Relaxed point defects in Bi3Al5O12 (Ia-3d)

Each is one defect in a periodic cell, named by the atoms that it adds and removes. Nearby atoms may have rearranged, and its site needn't be the most stable one. Unless it was free, the lattice is the bulk crystal's, which may come from another functional.

N in place of one O atom (Al20Bi12NO47, charge +1, atomic moments summing to 1.6 μB), loosely relaxed in r2SCAN:
80
Lattice="6.1343 6.1343 -6.1343 6.1343 6.1343 6.1343 6.1343 -6.1343 -6.1343" pbc="T T T"
O 11.84 0.575 -10.489
Al 10.727 0.001 -9.226
O 13.545 2.535 -8.778
O 9.621 1.268 -8.641
Al 12.261 3.078 -7.677
O 8.64 3.487 -7.403
O 7.925 -0.423 -6.725
O 6.712 -4.334 -6.568
O 11.664 1.814 -6.586
O 12.83 4.307 -6.507
Al 12.223 -0.005 -6.207
Bi 9.204 1.531 -6.169
Al 9.182 -1.537 -6.145
Al 9.219 4.594 -6.131
Bi 15.378 4.591 -6.077
Al 12.272 6.129 -6.117
O 6.706 1.801 -5.713
O 10.445 -0.423 -5.582
O 7.945 5.706 -5.56
O 14.082 6.545 -5.557
O 8.626 -2.646 -4.869
O 14.756 2.621 -4.857
O 9.808 3.476 -4.867
Bi 6.148 -3.062 -4.606
Bi 12.268 2.999 -4.595
Al 6.14 3.062 -4.598
O 6.57 -0.568 -4.337
N 12.682 0.642 -4.346
O 11.847 5.564 -4.331
O 15.75 4.862 -3.657
O 8.836 1.246 -3.615
O 9.624 7.407 -3.63
O 4.878 2.504 -3.472
O 7.416 3.612 -3.486
O 13.531 8.631 -3.495
Bi 4.615 -0.024 -3.061
Al 7.678 0.006 -3.074
Bi 10.723 -0.032 -3.089
Al 3.075 3.059 -3.062
Al 9.215 3.075 -3.065
Bi 7.676 6.144 -3.081
Al 10.735 6.138 -3.063
Bi 13.787 6.157 -3.086
O 4.87 -2.477 -2.659
O 11.011 2.532 -2.668
O 13.516 3.616 -2.697
O 8.849 -1.234 -2.523
O 2.674 1.262 -2.454
O 9.612 4.878 -2.502
O 6.576 0.55 -1.788
O 5.701 5.548 -1.831
O 11.85 6.712 -1.804
Bi 6.143 3.057 -1.532
Al 12.27 3.073 -1.535
Bi 12.265 9.195 -1.531
O 8.628 2.65 -1.272
O 3.624 3.49 -1.278
O 9.782 8.79 -1.266
O 4.347 -0.425 -0.57
O 10.464 0.416 -0.616
O 7.913 6.571 -0.562
O 11.696 4.335 -0.424
Al 0.005 -0.001 -0.001
Bi 3.071 1.535 -0.009
Al 9.2 1.533 -0.011
Bi 9.209 4.607 0.001
Al 12.271 6.136 -0.007
Al 9.206 7.665 -0.012
O 5.579 1.805 0.412
O 6.681 4.353 0.409
O 11.688 10.467 0.435
O 10.469 6.551 0.562
O 9.768 2.651 1.256
Al 6.134 3.077 1.529
O 8.783 4.873 2.508
O 4.869 3.666 2.638
Al 3.077 3.062 3.062
Al 9.201 3.069 3.058
Al 7.698 6.121 3.156
O 6.534 5.533 4.356

N in place of one O atom (Al20Bi12NO47, charge +3, atomic moments summing to 1.5 μB), loosely relaxed in r2SCAN:
80
Lattice="6.1343 6.1343 -6.1343 6.1343 6.1343 6.1343 6.1343 -6.1343 -6.1343" pbc="T T T"
O 11.843 0.576 -10.498
Al 10.752 -0.068 -9.253
Al 9.289 2.797 -9.157
O 13.54 2.523 -8.824
O 9.644 1.131 -8.587
Al 12.281 3.019 -7.676
O 8.732 3.532 -7.505
O 7.945 -0.443 -6.695
O 12.798 4.318 -6.578
O 11.734 1.756 -6.55
Al 9.215 4.622 -6.182
Al 9.243 -1.515 -6.121
Al 6.142 -0.007 -6.14
Bi 9.174 1.525 -6.089
Bi 15.346 4.545 -6.056
O 6.757 1.753 -5.689
O 10.51 -0.369 -5.559
O 7.923 5.725 -5.623
O 14.04 6.538 -5.588
O 9.768 3.514 -4.886
O 8.687 -2.603 -4.831
O 14.79 2.596 -4.819
Bi 6.151 -3.039 -4.556
Al 6.157 3.002 -4.588
Bi 12.166 3.21 -4.645
O 6.513 -0.637 -4.33
O 11.838 5.501 -4.327
O 8.775 1.226 -3.651
O 15.774 4.808 -3.655
O 9.669 7.4 -3.617
O 4.903 2.373 -3.476
O 7.421 3.632 -3.497
O 13.608 8.75 -3.478
Bi 7.679 6.101 -3.17
Al 7.635 -0.024 -3.088
Bi 4.597 0.11 -3.1
Al 9.194 3.035 -3.087
Bi 10.645 -0.09 -3.048
Al 3.108 3.072 -3.039
Bi 13.812 6.018 -3
Al 10.759 6.129 -3.043
Al 9.215 9.196 -3.034
O 4.893 -2.608 -2.727
O 10.98 2.526 -2.708
O 13.541 3.666 -2.65
O 8.813 -1.235 -2.506
O 9.629 4.865 -2.462
O 2.828 1.365 -2.282
O 6.462 0.539 -1.869
O 5.753 5.497 -1.9
O 11.889 6.682 -1.805
Al 12.215 3.115 -1.59
Bi 6.16 3.094 -1.519
Bi 12.299 9.194 -1.549
O 8.653 2.637 -1.274
O 9.759 8.781 -1.263
O 3.74 3.544 -1.242
O 12.852 1.649 -0.804
O 10.429 0.386 -0.552
O 7.927 6.536 -0.614
O 4.363 -0.389 -0.547
O 11.66 4.327 -0.447
Bi 9.289 4.604 -0.171
Al 6.109 6.093 -0.206
Al 6.155 -0.014 -0.015
Al 9.179 1.522 0.024
Al 9.186 7.654 0.001
Al 12.159 12.152 0.08
Bi 3.318 1.598 0.175
O 6.651 4.362 0.361
O 5.6 1.805 0.476
O 10.479 6.547 0.538
O 11.635 10.401 0.506
O 9.753 2.653 1.297
Al 6.191 3.128 1.55
N 6.954 6.523 1.965
O 7.914 5.749 2.244
O 4.894 3.655 2.672
Al 7.442 6.746 4.05
O 6.43 5.41 4.472

N in place of one O atom (Al20Bi12NO47, atomic moments summing to 0.8 μB), loosely relaxed in r2SCAN:
80
Lattice="6.1343 6.1343 -6.1343 6.1343 6.1343 6.1343 6.1343 -6.1343 -6.1343" pbc="T T T"
O 11.844 0.566 -10.481
Al 10.729 -0.007 -9.216
O 13.552 2.521 -8.786
O 9.628 1.267 -8.642
Al 12.28 3.088 -7.675
O 8.646 3.489 -7.409
O 7.931 -0.426 -6.719
O 6.708 -4.345 -6.56
O 11.676 1.809 -6.603
O 12.887 4.352 -6.59
Al 12.241 -0.01 -6.169
Bi 9.226 1.533 -6.173
Al 9.188 -1.54 -6.148
Al 6.146 -0.002 -6.139
Al 9.215 4.594 -6.129
Bi 15.32 4.589 -6.124
Al 6.139 6.122 -6.131
Al 12.283 6.126 -6.133
O 6.712 1.796 -5.711
O 10.453 -0.433 -5.584
O 7.948 5.712 -5.562
O 14.088 6.556 -5.571
O 8.632 -2.646 -4.87
O 14.76 2.615 -4.857
O 9.762 3.47 -4.869
Bi 6.152 -3.066 -4.609
Bi 12.291 2.974 -4.575
Al 6.14 3.061 -4.601
O 6.58 -0.574 -4.335
N 12.651 0.642 -4.32
O 11.858 5.626 -4.337
O 8.838 1.248 -3.621
O 15.752 4.857 -3.645
O 9.623 7.409 -3.634
O 4.87 2.492 -3.493
O 7.411 3.624 -3.491
O 13.54 8.629 -3.495
Bi 4.622 -0.009 -3.073
Al 7.688 0.004 -3.072
Bi 10.755 0.014 -3.087
Al 3.077 3.06 -3.059
Al 9.212 3.08 -3.072
Bi 7.671 6.136 -3.074
Al 10.74 6.146 -3.07
Bi 13.784 6.131 -3.076
O 4.878 -2.488 -2.662
O 10.999 2.511 -2.635
O 13.541 3.614 -2.646
O 8.847 -1.241 -2.515
O 2.681 1.25 -2.461
O 9.62 4.881 -2.508
O 6.574 0.577 -1.809
O 5.712 5.556 -1.821
O 11.851 6.703 -1.797
Bi 6.142 3.058 -1.541
Al 12.275 3.066 -1.527
Bi 12.274 9.204 -1.525
O 8.637 2.654 -1.272
O 3.64 3.483 -1.272
O 9.777 8.782 -1.268
O 4.349 -0.43 -0.571
O 10.471 0.412 -0.609
O 7.926 6.565 -0.559
O 11.706 4.331 -0.416
Bi 3.084 1.535 -0.004
Al 9.214 1.533 -0.018
Bi 9.195 4.603 0.013
Al 9.215 7.661 -0.005
O 5.572 1.808 0.404
O 6.71 4.328 0.404
O 11.708 10.463 0.426
O 10.477 6.548 0.567
O 9.777 2.646 1.254
Al 6.142 3.068 1.525
O 8.792 4.864 2.501
O 4.88 3.651 2.639
Al 3.085 3.066 3.058
Al 9.21 3.062 3.057
Al 7.691 6.12 3.121
O 6.551 5.53 4.356

N in place of one O atom (Al20Bi12NO47, charge +2, atomic moments summing to 0.8 μB), loosely relaxed in r2SCAN:
80
Lattice="6.1343 6.1343 -6.1343 6.1343 6.1343 6.1343 6.1343 -6.1343 -6.1343" pbc="T T T"
O 11.847 0.567 -10.525
Al 9.227 -3.032 -9.159
Al 10.745 0.037 -9.233
O 13.528 2.506 -8.769
O 9.608 1.282 -8.671
Al 12.242 3.03 -7.662
O 8.621 3.493 -7.414
O 7.881 -0.43 -6.743
O 6.725 -4.325 -6.57
O 11.584 1.762 -6.601
O 12.822 4.302 -6.545
Al 11.992 -0.078 -6.242
Bi 9.162 1.562 -6.151
Al 9.222 4.596 -6.164
Al 9.115 -1.543 -6.131
Bi 15.366 4.59 -6.081
Al 12.287 6.122 -6.143
O 6.692 1.806 -5.71
O 10.347 -0.419 -5.556
O 7.928 5.682 -5.566
O 14.081 6.538 -5.561
O 8.591 -2.669 -4.858
O 9.8 3.495 -4.879
O 14.853 2.755 -4.782
Bi 6.208 -3.065 -4.576
Al 6.125 3.087 -4.616
Bi 12.192 3.19 -4.588
O 6.597 -0.587 -4.341
O 11.828 5.504 -4.342
O 9.606 7.373 -3.668
O 8.81 1.273 -3.612
O 15.758 4.906 -3.623
O 4.898 2.531 -3.465
O 7.43 3.663 -3.536
O 13.516 8.663 -3.5
Bi 7.68 6.014 -3.299
Al 7.69 0.002 -3.074
Al 9.221 3.07 -3.064
Al 10.731 6.143 -3.061
Bi 4.669 -0.055 -3.032
Bi 10.67 -0.03 -3.04
Bi 13.822 6.133 -3.047
Al 9.187 9.144 -3.039
O 4.873 -2.494 -2.658
O 11.009 2.519 -2.664
O 13.52 3.671 -2.64
O 8.855 -1.241 -2.521
O 2.706 1.276 -2.463
O 9.611 4.877 -2.514
O 6.596 0.552 -1.791
O 5.721 5.561 -1.85
O 11.833 6.733 -1.803
Bi 12.271 9.164 -1.559
Bi 6.154 3.038 -1.538
Al 12.261 3.072 -1.53
O 8.634 2.667 -1.275
O 3.633 3.501 -1.242
O 9.695 8.696 -1.222
O 10.468 0.437 -0.678
O 4.347 -0.429 -0.59
O 11.617 4.337 -0.427
Al 12.257 0.027 -0.068
Al 9.188 1.514 -0.039
Bi 3.11 1.556 -0.025
Bi 9.292 4.524 0.011
Al 12.261 6.146 -0.003
O 7.735 6.704 0.234
Al 9.296 7.725 0.192
O 5.564 1.771 0.409
O 6.556 4.343 0.386
O 11.683 10.491 0.398
O 10.494 6.526 0.6
O 9.746 2.669 1.21
N 6.953 6.656 1.435
Al 6.093 3.064 1.525
O 8.846 4.846 2.496
O 4.831 3.595 2.671
Al 9.199 3.067 3.056
Al 7.788 6.118 3.104
O 6.585 5.605 4.277

N in place of one O atom (Al40Bi24NO95, charge -1), relaxed in r2SCAN:
160
Lattice="0 0 -12.2686 0 12.2686 0 12.2686 0 0" pbc="T T T"
Al 9.204 1.535 -12.26
Al 3.069 4.598 -12.263
Al 0.003 6.133 -12.267
Al 9.2 7.67 -12.263
Al 3.068 10.731 -12.265
Al 6.132 12.265 -12.266
Al 12.265 12.261 -12.252
O 5.566 1.794 -11.844
O 6.705 4.332 -11.849
O 0.572 7.932 -11.849
O 11.705 10.461 -11.845
O 7.93 0.418 -11.708
O 4.335 5.713 -11.696
O 10.467 6.553 -11.695
O 1.808 11.847 -11.693
O 9.77 2.659 -11.003
O 2.494 3.487 -10.999
O 8.619 8.78 -11.003
O 3.639 9.615 -11.004
Bi 0.002 3.059 -10.729
Al 6.133 3.065 -10.736
Al 0.002 9.197 -10.735
Bi 6.143 9.202 -10.739
O 11.863 0.574 -10.451
O 0.418 5.563 -10.463
O 6.555 6.701 -10.469
O 5.711 11.691 -10.471
O 3.491 1.266 -9.764
O 8.78 4.869 -9.775
O 2.648 7.399 -9.769
O 9.619 11.003 -9.755
O 7.4 2.499 -9.626
O 4.867 3.638 -9.625
O 10.997 8.629 -9.631
O 1.271 9.765 -9.626
Bi 1.54 0.005 -9.185
Al 10.737 -0.001 -9.199
Al 3.07 3.066 -9.206
Al 9.198 3.068 -9.203
Al 1.531 6.137 -9.2
Bi 4.601 6.139 -9.199
Al 7.668 6.133 -9.204
Bi 10.734 6.131 -9.2
Al 3.068 9.201 -9.204
Al 9.199 9.202 -9.212
Al 4.603 12.264 -9.203
Bi 7.681 12.263 -9.196
O 1.267 2.505 -8.785
O 11.001 3.652 -8.79
O 4.866 8.625 -8.781
O 7.396 9.766 -8.78
O 9.616 1.267 -8.654
O 2.652 4.872 -8.637
O 8.779 7.399 -8.632
O 3.493 10.996 -8.633
O 5.708 0.568 -7.934
O 6.556 5.564 -7.937
O 0.419 6.718 -7.938
O 11.852 11.689 -7.937
Al 0.001 3.094 -7.668
Bi 6.138 3.07 -7.662
Al 6.13 9.196 -7.668
Bi 12.263 9.199 -7.673
O 3.634 2.65 -7.404
O 8.629 3.488 -7.407
O 2.502 8.782 -7.4
O 9.762 9.609 -7.406
O 1.811 0.424 -6.737
O 10.471 5.7 -6.704
O 4.332 6.55 -6.714
O 7.917 11.836 -6.724
O 11.674 1.806 -6.608
O 0.623 4.361 -6.599
O 6.699 7.931 -6.553
O 5.558 10.46 -6.553
Bi 3.013 4.596 -6.158
Al 12.258 0.002 -6.137
Al 3.081 1.524 -6.144
Bi 9.203 1.54 -6.109
Al 9.201 4.591 -6.128
Al -0.001 6.12 -6.127
Al 6.13 6.125 -6.134
Al 3.076 7.668 -6.137
Bi 9.21 7.66 -6.132
Bi 3.05 10.73 -6.122
Al 9.179 10.726 -6.149
Al 6.133 12.263 -6.139
O 6.699 1.798 -5.718
O 5.584 4.327 -5.719
O 11.688 7.948 -5.74
O 0.581 10.454 -5.727
O 4.337 0.413 -5.564
O 7.937 5.716 -5.567
O 1.805 6.565 -5.565
O 10.447 11.826 -5.591
O 2.521 2.632 -4.864
O 9.72 3.466 -4.867
O 3.638 8.78 -4.867
O 8.615 9.616 -4.873
Bi 0.09 2.853 -4.561
Al 6.139 3.066 -4.6
Al 0 9.194 -4.609
Bi 6.138 9.199 -4.605
N 0.374 0.63 -4.319
O 11.855 5.665 -4.333
O 5.704 6.695 -4.337
O 6.566 11.694 -4.341
O 8.78 1.259 -3.658
O 3.484 4.858 -3.634
O 9.605 7.405 -3.639
O 2.658 10.997 -3.623
O 4.877 2.494 -3.483
O 7.393 3.632 -3.473
O 1.266 8.625 -3.493
O 11 9.759 -3.498
Bi 10.834 0.001 -3.128
Al 3.09 3.069 -3.05
Al 9.208 3.058 -3.076
Bi 1.496 6.122 -3.093
Al 4.589 6.128 -3.067
Bi 7.659 6.133 -3.067
Al 10.728 6.146 -3.068
Al 3.068 9.195 -3.065
Al 9.187 9.2 -3.064
Bi 4.616 12.256 -3.064
Al 7.689 12.253 -3.067
Al 1.549 0.011 -3.048
O 10.993 2.499 -2.625
O 1.284 3.601 -2.627
O 7.386 8.59 -2.648
O 4.871 9.771 -2.645
O 2.69 1.259 -2.46
O 9.62 4.871 -2.498
O 3.489 7.404 -2.494
O 8.704 10.939 -2.459
O 6.561 0.566 -1.804
O 5.709 5.565 -1.8
O 11.845 6.697 -1.791
O 0.439 11.678 -1.772
Bi 6.148 3.056 -1.533
Al 12.265 3.065 -1.524
Bi 0 9.21 -1.533
Al 6.133 9.191 -1.535
O 8.63 2.641 -1.265
O 3.652 3.489 -1.255
O 9.776 8.768 -1.27
O 2.499 9.617 -1.264
O 1.8 5.708 -0.555
O 7.935 6.554 -0.568
O 4.334 11.844 -0.573
O 10.473 0.417 -0.505
O 0.573 1.795 -0.414
O 11.698 4.333 -0.414
O 5.563 7.929 -0.418
O 6.69 10.46 -0.417
Bi 9.188 10.755 -0.063
Bi 3.065 1.527 -0.007
Bi 9.207 4.601 -0.011
Al 6.134 6.13 0
Bi 3.066 7.661 -0.013

Na in place of one Bi atom (Al20Bi11NaO48, charge -2), loosely relaxed in r2SCAN:
80
Lattice="6.1343 6.1343 -6.1343 6.1343 6.1343 6.1343 6.1343 -6.1343 -6.1343" pbc="T T T"
O 11.864 0.613 -10.486
Al 10.812 -0.001 -9.206
O 13.529 2.574 -8.783
O 9.646 1.251 -8.632
Al 12.281 3.076 -7.664
O 8.633 3.46 -7.404
O 7.939 -0.42 -6.718
O 6.701 -4.333 -6.567
O 11.699 1.801 -6.56
O 12.84 4.331 -6.531
Al 9.201 -1.545 -6.147
Al 6.134 -0.011 -6.133
Bi 9.22 1.519 -6.145
Al 9.192 4.594 -6.148
Bi 15.355 4.617 -6.13
Al 6.165 6.136 -6.109
O 6.704 1.8 -5.742
O 10.467 -0.427 -5.574
O 7.944 5.713 -5.648
O 14.073 6.554 -5.557
O 8.637 -2.639 -4.872
O 14.768 2.673 -4.871
O 9.774 3.489 -4.873
Bi 6.115 -3.209 -4.551
Al 6.147 3.058 -4.611
Bi 12.253 3.075 -4.591
O 6.556 -0.531 -4.34
O 12.674 0.574 -4.327
O 11.829 5.562 -4.323
O 9.611 7.415 -3.682
O 8.798 1.257 -3.644
O 15.779 4.881 -3.643
O 4.861 2.505 -3.509
O 7.394 3.557 -3.489
O 13.534 8.62 -3.489
Bi 4.6 -0.002 -3.071
Al 7.673 -0.002 -3.071
Bi 10.732 -0.001 -3.07
Al 3.071 3.062 -3.06
Al 9.173 3.096 -3.068
Na 7.67 6.135 -3.067
Al 10.66 6.133 -3.07
Bi 13.806 6.132 -3.071
Al 9.173 9.171 -3.074
O 13.534 3.646 -2.651
O 4.861 -2.507 -2.631
O 11.007 2.503 -2.643
O 8.799 -1.259 -2.495
O 2.649 1.269 -2.54
O 9.611 4.85 -2.456
O 6.557 0.529 -1.801
O 5.729 5.52 -1.789
O 11.828 6.706 -1.817
Bi 6.111 3.205 -1.587
Al 12.271 3.077 -1.524
Bi 12.252 9.192 -1.548
O 8.637 2.638 -1.268
O 3.632 3.493 -1.282
O 9.773 8.779 -1.267
O 4.345 -0.439 -0.564
O 10.467 0.427 -0.567
O 7.944 6.554 -0.496
O 11.705 4.345 -0.429
Bi 9.224 4.655 -0.14
Al 6.135 0.009 -0.008
Al 9.202 1.544 0.007
Al 6.166 6.129 -0.033
Al 9.192 7.673 0.007
Bi 3.091 1.48 0.136
O 5.571 1.787 0.424
O 6.701 4.331 0.428
O 11.699 10.465 0.419
O 10.479 6.573 0.559
O 9.767 2.641 1.276
Al 6.136 3.055 1.519
O 8.783 4.862 2.533
O 4.872 3.63 2.638
Al 9.205 3.07 3.055
Al 7.67 6.133 3.063
O 6.54 5.561 4.319

Na in place of one Bi atom (Al20Bi11NaO48), loosely relaxed in r2SCAN:
80
Lattice="6.1343 6.1343 -6.1343 6.1343 6.1343 6.1343 6.1343 -6.1343 -6.1343" pbc="T T T"
O 11.828 0.586 -10.506
Al 10.796 -0.011 -9.199
Al 15.289 3.049 -9.206
O 13.515 2.57 -8.798
O 9.645 1.255 -8.62
Al 12.268 3.066 -7.671
O 8.663 3.442 -7.38
O 7.957 -0.427 -6.72
O 11.721 1.785 -6.554
O 6.707 -4.392 -6.509
O 12.799 4.321 -6.533
Bi 9.231 1.482 -6.19
Bi 15.27 4.609 -6.199
Al 9.216 -1.532 -6.132
Al 6.146 -0.009 -6.131
Al 9.303 4.446 -6.076
Al 12.238 6.118 -6.14
O 6.673 1.826 -5.762
O 10.475 -0.423 -5.551
O 14.001 6.607 -5.569
O 7.858 5.107 -5.152
O 8.665 -2.661 -4.893
O 14.804 2.672 -4.883
Al 6.029 3.129 -4.76
O 9.963 3.381 -4.833
Bi 6.064 -3.206 -4.551
Bi 12.336 3.004 -4.595
O 6.57 -0.512 -4.345
O 12.692 0.549 -4.308
O 11.834 5.605 -4.336
O 7.465 4.069 -4.101
O 9.622 7.43 -3.692
O 8.755 1.35 -3.594
O 15.769 4.87 -3.601
O 4.931 2.57 -3.518
O 13.514 8.617 -3.501
Bi 4.602 -0.027 -3.097
Al 7.649 0.047 -3.057
Bi 10.737 -0.01 -3.08
Al 3.097 3.064 -3.085
Al 10.673 6.14 -3.082
Bi 13.801 6.109 -3.097
Al 9.412 3.063 -3.034
Na 7.667 6.282 -2.926
O 4.851 -2.506 -2.635
O 11.104 2.451 -2.603
O 13.604 3.636 -2.597
O 8.781 -1.236 -2.522
O 2.693 1.289 -2.548
O 9.644 4.832 -2.483
O 6.509 0.522 -1.78
O 5.712 5.512 -1.773
O 11.824 6.718 -1.814
Bi 12.239 9.147 -1.592
Al 12.345 3.053 -1.487
Bi 6.065 3.223 -1.513
O 8.629 2.696 -1.327
O 9.75 8.787 -1.287
O 3.726 3.428 -1.21
O 10.368 0.465 -0.617
O 4.269 -0.447 -0.5
O 7.956 6.541 -0.502
O 11.73 4.334 -0.43
Bi 9.271 4.652 -0.142
Al 12.062 0.032 -0.006
Al 9.127 1.581 -0.016
Al 6.182 6.134 -0.022
Al 9.203 7.669 -0.006
Bi 3.139 1.558 0.152
O 11.5 10.501 0.307
O 5.476 1.862 0.356
O 6.67 4.312 0.401
O 10.484 6.569 0.557
O 9.741 2.641 1.265
Al 6.121 3.072 1.53
O 4.862 3.654 2.64
O 8.767 4.86 2.552
Al 9.19 3.073 3.056
Al 7.688 6.147 3.111
O 6.583 5.607 4.414

Sn in place of one Bi atom (Al20Bi11O48Sn, charge -1), loosely relaxed in r2SCAN:
80
Lattice="6.1343 6.1343 -6.1343 6.1343 6.1343 6.1343 6.1343 -6.1343 -6.1343" pbc="T T T"
O 11.783 0.595 -10.51
Al 10.744 -0.001 -9.203
O 13.541 2.583 -8.777
O 9.62 1.268 -8.637
Al 12.273 3.085 -7.664
O 8.635 3.47 -7.41
O 7.941 -0.426 -6.716
O 6.701 -4.335 -6.563
O 11.696 1.811 -6.559
O 12.841 4.34 -6.54
Al 9.201 4.598 -6.155
Al 9.205 -1.538 -6.139
Al 6.142 -0.011 -6.133
Bi 9.202 1.517 -6.139
Bi 15.341 4.608 -6.136
O 6.705 1.795 -5.732
O 7.929 5.705 -5.65
O 10.463 -0.422 -5.553
O 14.079 6.557 -5.563
O 8.64 -2.646 -4.871
O 14.766 2.663 -4.864
O 9.778 3.488 -4.882
Bi 6.127 -3.129 -4.58
Al 6.138 3.049 -4.608
Bi 12.268 3.067 -4.591
O 6.557 -0.56 -4.335
O 12.678 0.58 -4.327
O 11.856 5.565 -4.338
O 9.683 7.433 -3.662
O 8.798 1.255 -3.647
O 15.752 4.866 -3.637
O 4.859 2.498 -3.498
O 7.408 3.553 -3.497
O 13.529 8.624 -3.493
Bi 4.6 0 -3.073
Al 7.675 -0.002 -3.073
Bi 10.734 0 -3.074
Al 3.063 3.062 -3.061
Al 9.201 3.066 -3.073
Sn 7.681 6.134 -3.069
Al 10.729 6.132 -3.071
Bi 13.807 6.134 -3.067
O 4.859 -2.5 -2.64
O 11.011 2.487 -2.649
O 13.531 3.642 -2.647
O 8.799 -1.256 -2.492
O 2.644 1.265 -2.51
O 9.681 4.833 -2.478
O 6.561 0.556 -1.805
O 5.652 5.537 -1.765
O 11.853 6.701 -1.802
Bi 6.126 3.123 -1.561
Al 12.267 3.071 -1.53
Bi 12.268 9.198 -1.544
O 8.64 2.644 -1.272
O 3.628 3.478 -1.268
O 9.777 8.778 -1.262
O 4.347 -0.43 -0.572
O 10.462 0.42 -0.588
O 7.93 6.562 -0.493
O 11.706 4.334 -0.417
Al 0.003 -0.003 -0.002
Al 6.142 0.011 -0.006
Al 9.208 1.54 -0.001
Bi 9.209 4.621 -0.049
Al 6.136 6.136 -0.004
Al 9.201 7.672 0.015
Bi 3.073 1.503 0.053
O 5.572 1.801 0.411
O 6.703 4.335 0.421
O 11.696 10.459 0.422
O 10.479 6.563 0.567
O 9.767 2.654 1.265
Al 6.134 3.065 1.523
O 8.78 4.869 2.506
O 4.876 3.647 2.643
Al 3.066 3.065 3.063
Al 9.196 3.07 3.055
Al 7.666 6.133 3.063
O 6.541 5.557 4.319

Sn in place of one Bi atom (Al40Bi23O96Sn, charge +1), relaxed in r2SCAN:
160
Lattice="0 0 -12.2686 0 12.2686 0 12.2686 0 0" pbc="T T T"
Al 9.19 1.528 -12.251
Al 3.06 4.601 -12.259
Bi 9.212 4.589 -12.264
Al 6.134 6.121 -12.266
Al 6.111 12.262 -12.263
O 11.687 10.467 -11.869
O 5.536 1.78 -11.845
O 6.693 4.319 -11.831
O 0.564 7.927 -11.848
O 7.917 0.409 -11.69
O 4.328 5.708 -11.69
O 10.467 6.543 -11.7
O 1.821 11.786 -11.607
O 9.764 2.63 -10.987
O 2.476 3.474 -11.005
O 8.645 8.787 -11.006
O 3.648 9.6 -11.002
Al 12.236 9.196 -10.759
Al 6.123 3.037 -10.733
Bi 0.057 3.121 -10.7
Bi 6.138 9.187 -10.742
O 0.424 5.535 -10.468
O 6.543 6.716 -10.469
O 12.06 0.501 -10.418
O 5.655 11.71 -10.449
O 8.772 4.868 -9.773
O 2.617 7.413 -9.764
O 9.679 11.02 -9.759
O 3.193 1.129 -9.717
O 1.245 9.862 -9.684
O 7.399 2.478 -9.613
O 4.815 3.523 -9.629
O 11.011 8.611 -9.625
Sn 1.533 12.027 -9.442
Al 4.517 0.001 -9.198
Al 10.818 0.002 -9.2
Al 2.999 3.043 -9.173
Al 9.206 3.06 -9.204
Al 1.521 6.132 -9.197
Bi 4.583 6.13 -9.193
Al 7.653 6.132 -9.207
Bi 10.705 6.123 -9.197
Al 3.055 9.178 -9.213
Al 9.223 9.206 -9.208
Bi 7.667 12.261 -9.208
O 1.229 2.551 -8.777
O 10.993 3.659 -8.782
O 4.846 8.686 -8.771
O 7.417 9.779 -8.792
O 3.274 11.052 -8.7
O 9.681 1.247 -8.634
O 2.647 4.876 -8.636
O 8.775 7.397 -8.636
O 12.142 11.752 -8.072
O 5.654 0.567 -7.953
O 6.531 5.556 -7.95
O 0.415 6.716 -7.93
Bi 6.112 3.05 -7.669
Al 12.251 3.081 -7.658
Al 6.144 9.218 -7.673
Bi 0.028 9.133 -7.646
O 3.628 2.648 -7.399
O 8.642 3.475 -7.404
O 2.462 8.777 -7.42
O 9.799 9.624 -7.42
O 10.462 5.721 -6.703
O 4.329 6.565 -6.724
O 7.934 11.856 -6.723
O 1.836 0.423 -6.648
O 11.706 1.801 -6.553
O 6.707 7.935 -6.571
O 5.569 10.482 -6.571
O 0.561 4.342 -6.541
Al 0.067 0.027 -6.156
Bi 9.222 1.532 -6.151
Al 9.211 10.736 -6.163
Al 3.082 1.543 -6.119
Bi 3.07 4.605 -6.127
Al 9.2 4.596 -6.136
Al 6.127 6.132 -6.141
Al 12.264 6.128 -6.126
Al 3.06 7.676 -6.145
Bi 9.177 7.665 -6.142
Bi 3.009 10.77 -6.08
Al 6.128 12.266 -6.141
O 6.692 1.797 -5.726
O 5.554 4.334 -5.713
O 11.714 7.945 -5.725
O 0.589 10.464 -5.726
O 10.519 11.84 -5.678
O 7.93 5.714 -5.577
O 1.8 6.556 -5.563
O 4.341 0.419 -5.542
O 2.504 2.66 -4.858
O 9.78 3.488 -4.866
O 3.631 8.774 -4.868
O 8.641 9.638 -4.881
Al 6.134 3.065 -4.605
Bi 12.264 3.074 -4.595
Al 0.005 9.21 -4.6
Bi 6.122 9.205 -4.613
O 0.417 0.565 -4.324
O 11.847 5.568 -4.331
O 5.711 6.707 -4.339
O 6.562 11.696 -4.333
O 2.641 11.002 -3.666
O 8.803 1.251 -3.645
O 3.487 4.87 -3.633
O 9.621 7.401 -3.647
O 4.872 2.498 -3.479
O 7.404 3.623 -3.487
O 1.266 8.63 -3.487
O 11.006 9.779 -3.492
Al 1.545 0.004 -3.068
Bi 4.629 0.004 -3.076
Bi 10.75 0.008 -3.07
Al 3.07 3.075 -3.072
Al 9.207 3.06 -3.068
Bi 1.533 6.129 -3.071
Al 4.604 6.134 -3.067
Bi 7.667 6.134 -3.066
Al 10.73 6.133 -3.067
Al 3.069 9.195 -3.072
Al 9.2 9.203 -3.08
Al 7.681 12.262 -3.068
O 7.4 8.633 -2.658
O 4.867 9.77 -2.658
O 11.005 2.477 -2.636
O 1.265 3.637 -2.644
O 2.651 1.271 -2.484
O 9.623 4.861 -2.493
O 3.489 7.398 -2.489
O 8.791 11 -2.485
O 6.559 0.565 -1.804
O 5.713 5.553 -1.799
O 11.845 6.711 -1.802
O 0.449 11.705 -1.787
Al 0.005 3.056 -1.525
Bi 6.156 3.058 -1.535
Al 6.133 9.198 -1.541
Bi 12.257 9.172 -1.545
O 8.627 2.63 -1.266
O 3.62 3.476 -1.255
O 9.772 8.774 -1.273
O 2.502 9.622 -1.274
O 1.799 5.713 -0.57
O 7.934 6.543 -0.567
O 4.323 11.844 -0.59
O 10.488 0.429 -0.515
O 0.604 1.781 -0.424
O 11.703 4.332 -0.426
O 5.563 7.928 -0.427
O 6.688 10.463 -0.414
Bi 3.039 1.554 -0.068
Al 12.265 6.128 -0.005
Bi 3.076 7.655 -0.029
Al 9.201 7.66 -0.003
Al 3.098 10.71 -0.004
Bi 9.196 10.728 -0.013
Al 0.011 12.256 -0.022
